Relaxed crystal structures

SiP4Se8 (F-43m), relaxed in r2SCAN+rVV10:
{"group": "F-43m", "cell": {"a": 10.649}, "sites": [["Si", "4a", 0, 0, 0], ["P", "16e", 0.3872, 0.3872, 0.3872], ["Se", "16e", 0.1234, 0.1234, 0.1234], ["Se", "16e", 0.617, 0.617, 0.617]]}

Sb4SiSe8 (F-43m), relaxed in r2SCAN+rVV10:
{"group": "F-43m", "cell": {"a": 11.439}, "sites": [["Si", "4a", 0, 0, 0], ["Sb", "16e", 0.3816, 0.3816, 0.3816], ["Se", "16e", 0.1149, 0.1149, 0.1149], ["Se", "16e", 0.6205, 0.6205, 0.6205]]}

SiAs4Te8 (F-43m), relaxed in r2SCAN+rVV10:
{"group": "F-43m", "cell": {"a": 11.716}, "sites": [["Si", "4a", 0, 0, 0], ["As", "16e", 0.3862, 0.3862, 0.3862], ["Te", "16e", 0.1241, 0.1241, 0.1241], ["Te", "16e", 0.6212, 0.6212, 0.6212]]}

SiAs4S8 (F-43m), relaxed in r2SCAN+rVV10:
{"group": "F-43m", "cell": {"a": 10.428}, "sites": [["Si", "4a", 0, 0, 0], ["As", "16e", 0.3847, 0.3847, 0.3847], ["S", "16e", 0.1179, 0.1179, 0.1179], ["S", "16e", 0.6167, 0.6167, 0.6167]]}

S (R-3), relaxed in r2SCAN+rVV10:
{"group": "R-3", "cell": {"a": 10.724, "c": 4.177}, "sites": [["S", "18f", 0.1492, 0.1917, 0.1062]]}

SiO2 (P3221), relaxed in r2SCAN+rVV10:
{"group": "P3_221", "cell": {"a": 4.869, "c": 5.377}, "sites": [["Si", "3a", 0.464, 0, "2/3"], ["O", "6c", 0.4107, 0.2772, 0.778]]}
